Relaxed surfaces of TeIn2O6 (P42/mnm)

Miller indices refer to the conventional cell with roughly a = 4.8 Å, c = 9.7 Å. A slab's termination, or an adsorbate's site, needn't be the most stable one. Unless it was free, the lattice is the bulk crystal's, which may come from another functional.

A (110) slab (16 In, 48 O and 8 Te atoms), relaxed in r2SCAN+rVV10:
72
Lattice="6.7729 0 0 0 9.6207 0 0 0 27.4125" pbc="T T F"
O 0 0 7.103
O 0 3.392 7.179
O 0 6.229 7.179
In 0 1.596 8.302
In 0 8.025 8.302
Te 0 4.81 8.389
O 2.027 4.81 8.439
O 4.746 4.81 8.439
O 2.162 1.431 8.574
O 4.611 1.431 8.574
O 2.162 8.189 8.574
O 4.611 8.189 8.574
In 3.386 3.218 8.75
In 3.386 6.403 8.75
Te 3.386 0 8.894
O 0 3.359 9.733
O 0 6.262 9.733
O 0 0 10.013
O 3.386 0 10.732
O 3.386 3.324 10.836
O 3.386 6.297 10.836
In 0 3.22 11.847
In 0 6.401 11.847
Te 0 0 11.896
O 1.274 1.474 11.988
O 5.499 1.474 11.988
O 1.464 4.81 11.98
O 5.309 4.81 11.98
O 1.274 8.147 11.988
O 5.499 8.147 11.988
Te 3.386 4.81 12.092
In 3.386 1.622 12.217
In 3.386 7.999 12.217
O 3.386 3.389 13.387
O 3.386 6.232 13.387
O 3.386 0 13.566
O 0 0 13.846
O 0 3.389 14.025
O 0 6.232 14.025
In 0 1.622 15.196
In 0 7.999 15.196
Te 0 4.81 15.32
O 2.112 1.474 15.425
O 4.66 1.474 15.425
O 1.923 4.81 15.433
O 4.85 4.81 15.433
O 2.112 8.147 15.425
O 4.66 8.147 15.425
Te 3.386 0 15.516
In 3.386 3.22 15.566
In 3.386 6.401 15.566
O 0 3.324 16.577
O 0 6.297 16.577
O 0 0 16.68
O 3.386 0 17.399
O 3.386 3.359 17.679
O 3.386 6.262 17.679
Te 0 0 18.518
In 0 3.218 18.662
In 0 6.403 18.662
O 1.225 1.431 18.839
O 5.548 1.431 18.839
O 1.225 8.189 18.839
O 5.548 8.189 18.839
O 1.359 4.81 18.973
Te 3.386 4.81 19.024
O 5.414 4.81 18.973
In 3.386 1.596 19.11
In 3.386 8.025 19.11
O 3.386 3.392 20.234
O 3.386 6.229 20.234
O 3.386 0 20.31

A (110) slab (16 In, 48 O and 8 Te atoms), relaxed in r2SCAN+rVV10:
72
Lattice="6.7729 0 0 0 9.6207 0 0 0 28.3591" pbc="T T F"
O 0 0 7.213
O 3.386 3.317 7.824
O 3.386 6.304 7.824
O 1.375 4.81 8.915
Te 3.386 4.81 8.947
O 5.398 4.81 8.915
Te 0 0 8.998
O 1.3 1.512 9.139
O 5.473 1.512 9.139
In 0 3.206 9.144
In 0 6.415 9.144
O 1.3 8.108 9.139
O 5.473 8.108 9.139
In 3.386 1.734 9.246
In 3.386 7.887 9.246
O 3.386 3.473 10.4
O 3.386 6.147 10.4
O 3.386 0 10.508
O 0 0 10.974
O 0 3.374 11.244
O 0 6.247 11.244
O 2.126 1.458 12.45
O 4.647 1.458 12.45
In 0 1.576 12.444
In 0 8.044 12.444
O 2.126 8.163 12.45
O 4.647 8.163 12.45
Te 3.386 0 12.478
In 3.386 3.232 12.494
Te 0 4.81 12.534
In 3.386 6.388 12.494
O 1.919 4.81 12.556
O 4.854 4.81 12.556
O 0 3.314 13.756
O 0 6.307 13.756
O 0 0 13.946
O 3.386 0 14.413
O 3.386 3.314 14.603
O 3.386 6.307 14.603
O 1.468 4.81 15.803
Te 3.386 4.81 15.826
O 5.305 4.81 15.803
Te 0 0 15.881
O 1.261 1.458 15.909
O 5.512 1.458 15.909
In 3.386 1.576 15.915
In 0 3.232 15.865
In 0 6.388 15.865
In 3.386 8.044 15.915
O 1.261 8.163 15.909
O 5.512 8.163 15.909
O 3.386 3.374 17.115
O 3.386 6.247 17.115
O 3.386 0 17.385
O 0 0 17.851
O 0 3.473 17.959
O 0 6.147 17.959
In 0 1.734 19.113
In 0 7.887 19.113
O 2.087 1.512 19.22
O 4.686 1.512 19.22
In 3.386 3.206 19.215
In 3.386 6.415 19.215
O 2.087 8.108 19.22
O 4.686 8.108 19.22
Te 3.386 0 19.361
Te 0 4.81 19.412
O 2.012 4.81 19.444
O 4.761 4.81 19.444
O 0 3.317 20.535
O 0 6.304 20.535
O 3.386 0 21.146

A (100) slab (12 In, 36 O and 6 Te atoms), relaxed in r2SCAN+rVV10:
54
Lattice="4.7892 0 0 0 9.6207 0 0 0 28.3728" pbc="T T F"
O 0.488 4.81 6.971
O 0.845 1.386 7.219
O 0.845 8.235 7.219
In 0.058 3.208 8.089
In 0.058 6.413 8.089
Te 0.179 0 8.272
O 3.807 1.423 8.95
O 3.807 8.198 8.95
O 3.632 4.81 9.12
O 1.375 0 9.703
O 1.443 3.317 9.732
O 1.443 6.304 9.732
In 2.477 1.618 10.623
Te 2.385 4.81 10.553
In 2.477 8.003 10.623
O 3.343 3.369 11.452
O 3.343 6.252 11.452
O 3.53 0 11.573
O 1.088 4.81 11.985
O 0.971 1.462 12.13
O 0.971 8.159 12.13
Te 0.052 0 12.997
In 0.037 3.219 12.979
In 0.037 6.401 12.979
O 3.904 1.458 13.851
O 3.904 8.162 13.851
O 3.773 4.81 13.982
O 1.379 0 14.391
O 1.51 3.352 14.521
O 1.51 6.269 14.521
In 2.431 1.591 15.394
Te 2.447 4.81 15.376
In 2.431 8.03 15.394
O 3.366 3.348 16.243
O 3.366 6.272 16.243
O 3.483 0 16.388
O 1.135 4.81 16.8
O 0.948 1.441 16.921
O 0.948 8.179 16.921
In 0.083 3.193 17.75
In 0.083 6.428 17.75
Te 4.779 0 17.82
O 3.838 1.494 18.64
O 3.838 8.127 18.64
O 3.77 4.81 18.67
O 1.237 0 19.253
O 1.412 3.387 19.423
O 1.412 6.233 19.423
Te 2.574 4.81 20.101
In 2.453 1.602 20.283
In 2.453 8.019 20.283
O 3.24 3.424 21.154
O 3.24 6.196 21.154
O 2.883 0 21.402

A (201) slab (20 In, 60 O and 10 Te atoms), relaxed in r2SCAN+rVV10:
90
Lattice="4.7892 0 0 0 19.8285 0 0 0 27.2373" pbc="T T F"
O 0.708 6.927 7.255
O 0.825 9.719 7.784
O 3.558 3.435 7.919
In 4.618 5.133 7.997
O 1.624 1.606 8.367
O 0.442 13.112 8.355
Te 0.135 8.194 8.556
O 3.648 6.771 8.92
O 1.476 4.614 9.112
In 0.028 11.337 9.147
O 3.698 17.994 9.052
In 2.598 19.666 9.055
Te 2.463 2.935 9.43
O 3.775 9.429 9.512
O 0.963 16.308 9.464
In 0.027 14.417 9.828
O 1.307 7.824 9.949
O 3.593 1.463 9.97
O 1.019 19.147 10.243
In 2.445 6.038 10.496
O 3.579 12.6 10.477
O 3.512 4.2 10.56
Te 0.005 17.477 10.558
O 1.404 11.002 10.756
O 1.26 2.621 10.926
O 3.749 15.897 11.04
In 2.463 9.19 11.212
O 1.367 13.86 11.413
In 0.095 0.803 11.465
O 3.545 7.392 11.717
O 3.794 18.757 11.705
O 0.968 5.803 11.916
Te 2.359 12.282 11.906
O 1.229 17.172 12.06
In 0.051 3.884 12.22
O 3.34 10.665 12.425
In 2.343 15.391 12.583
O 0.991 8.641 12.658
O 3.755 2.136 12.771
O 1.502 0.564 12.978
Te 0.05 7.029 13.107
O 3.298 13.499 13.068
O 1.07 11.932 13.314
In 2.419 18.443 13.318
O 3.879 5.394 13.507
O 1.485 3.405 13.73
In 0.024 10.184 13.92
O 3.464 16.695 13.924
Te 2.445 1.77 14.13
O 0.903 15.129 14.17
O 3.896 8.234 14.259
O 1.36 6.662 14.466
O 3.385 0.158 14.579
In 4.737 13.236 14.654
O 0.945 17.963 14.812
In 2.445 4.914 15.017
O 3.624 11.456 15.177
O 3.362 2.995 15.321
Te 4.753 16.345 15.332
O 1.15 1.406 15.52
O 1.399 9.87 15.532
In 2.49 7.995 15.773
O 3.761 14.767 15.825
In 0.068 19.437 16.026
O 1.355 12.73 16.197
O 3.654 6.177 16.311
O 3.799 17.625 16.481
In 0.05 2.761 16.742
O 1.117 4.599 16.677
Te 2.399 11.15 16.68
O 1.185 16.027 16.761
O 3.414 9.48 16.994
O 3.701 0.974 17.288
O 1.199 7.336 17.268
In 2.422 14.21 17.409
O 1.381 19.198 17.725
Te 0.069 5.864 17.807
O 3.357 12.319 17.774
O 3.871 4.184 18.125
In 2.422 17.29 18.09
In 0.204 8.961 18.183
O 1.304 10.633 18.186
O 1.253 2.028 18.318
Te 2.529 0.605 18.681
O 4.019 7.193 18.871
O 2.837 15.515 18.882
In 2.223 3.666 19.241
O 1.163 5.364 19.319
O 3.22 18.908 19.453
O 3.102 1.872 19.982

A (101) slab (12 In, 36 O and 6 Te atoms), relaxed in r2SCAN+rVV10:
54
Lattice="4.7892 0 0 0 10.7468 0 0 0 25.8171" pbc="T T F"
O 1.602 0.024 7.204
O 3.53 1.898 7.151
O 0.793 5.398 7.204
O 3.654 7.271 7.151
In 4.589 3.57 7.507
In 2.595 8.943 7.507
Te 2.43 1.123 8.531
O 1.4 2.774 8.525
Te 4.754 6.497 8.531
O 0.994 8.147 8.525
O 3.623 4.932 8.764
O 3.56 10.306 8.764
O 1.211 0.481 9.915
O 3.418 2.125 9.908
O 1.183 5.854 9.915
O 3.766 7.499 9.908
In 2.316 3.999 10.088
In 0.079 9.372 10.088
In 4.773 1.46 11.437
In 2.411 6.834 11.437
O 0.915 3.401 11.499
O 1.48 8.774 11.499
O 3.461 4.975 11.653
O 3.722 10.349 11.653
O 1.452 0.658 12.796
O 0.943 6.031 12.796
Te 0 4.344 12.909
Te 2.395 9.718 12.909
O 3.846 2.657 13.021
O 3.337 8.031 13.021
O 1.328 3.713 14.164
O 1.067 9.086 14.164
O 3.874 5.288 14.318
O 3.31 10.661 14.318
In 2.379 1.855 14.38
In 0.016 7.228 14.38
In 2.473 4.69 15.729
In 4.71 10.063 15.729
O 1.024 1.19 15.909
O 3.606 2.834 15.902
O 1.371 6.563 15.909
O 3.578 8.208 15.902
O 1.166 3.756 17.053
O 1.229 9.13 17.053
O 3.795 0.541 17.292
Te 0.035 2.192 17.286
O 3.389 5.915 17.292
Te 2.359 7.565 17.286
In 0.2 5.119 18.31
In 2.194 10.492 18.31
O 3.996 3.291 18.613
O 3.187 8.664 18.613
O 1.135 1.417 18.666
O 1.259 6.791 18.666

A (110) slab (24 In, 72 O and 12 Te atoms), relaxed in r2SCAN+rVV10 with the first 36 atoms held:
108
Lattice="6.7729 0 0 0 9.6207 0 0 0 34.1854" pbc="T T F"
O 0 0 13.943
O 0 3.35 14.135
O 0 6.271 14.135
Te 3.386 0 15.399
O 2.122 1.461 15.399
O 4.651 1.461 15.399
In 0 1.592 15.399
In 3.386 3.219 15.399
Te 0 4.81 15.399
O 1.93 4.81 15.399
O 4.843 4.81 15.399
In 3.386 6.402 15.399
In 0 8.029 15.399
O 2.122 8.16 15.399
O 4.651 8.16 15.399
O 0 3.35 16.664
O 0 6.271 16.664
O 0 0 16.856
O 3.386 0 17.329
O 3.386 3.35 17.522
O 3.386 6.271 17.522
Te 0 0 18.786
O 1.264 1.461 18.786
O 5.509 1.461 18.786
In 3.386 1.592 18.786
In 0 3.219 18.786
O 1.457 4.81 18.786
Te 3.386 4.81 18.786
O 5.316 4.81 18.786
In 0 6.402 18.786
In 3.386 8.029 18.786
O 1.264 8.16 18.786
O 5.509 8.16 18.786
O 3.386 3.35 20.05
O 3.386 6.271 20.05
O 3.386 0 20.243
O 0 0 7.177
O 0 3.385 7.241
O 0 6.236 7.241
In 0 1.597 8.382
Te 0 4.81 8.447
O 2.027 4.81 8.437
O 4.746 4.81 8.437
In 0 8.024 8.382
O 2.164 1.434 8.543
O 4.609 1.434 8.543
O 2.164 8.186 8.543
O 4.609 8.186 8.543
In 3.386 3.219 8.688
In 3.386 6.402 8.688
Te 3.386 0 8.841
O 0 3.366 9.802
O 0 6.255 9.802
O 0 0 10.088
O 3.386 0 10.68
O 3.386 3.331 10.773
O 3.386 6.29 10.773
In 0 3.216 11.945
In 0 6.405 11.945
Te 0 0 11.987
O 1.276 1.474 12.031
O 5.497 1.474 12.031
O 1.465 4.81 11.993
Te 3.386 4.81 12.021
O 5.308 4.81 11.993
O 1.276 8.147 12.031
O 5.497 8.147 12.031
In 3.386 1.62 12.128
In 3.386 8 12.128
O 3.386 3.379 13.3
O 3.386 6.241 13.3
O 3.386 0 13.488
O 0 0 20.698
O 0 3.379 20.886
O 0 6.241 20.886
In 0 1.62 22.057
In 0 8 22.057
Te 3.386 0 22.198
O 2.11 1.474 22.154
O 4.662 1.474 22.154
In 3.386 3.216 22.24
Te 0 4.81 22.164
O 1.922 4.81 22.193
O 4.851 4.81 22.193
In 3.386 6.405 22.24
O 2.11 8.147 22.154
O 4.662 8.147 22.154
O 0 3.331 23.412
O 0 6.29 23.412
O 0 0 23.505
O 3.386 0 24.097
O 3.386 3.366 24.384
O 3.386 6.255 24.384
Te 0 0 25.345
In 0 3.219 25.497
In 0 6.402 25.497
O 1.222 1.434 25.643
O 5.55 1.434 25.643
O 1.222 8.186 25.643
O 5.55 8.186 25.643
O 1.36 4.81 25.748
Te 3.386 4.81 25.739
O 5.413 4.81 25.748
In 3.386 1.597 25.803
In 3.386 8.024 25.803
O 3.386 3.385 26.944
O 3.386 6.236 26.944
O 3.386 0 27.009
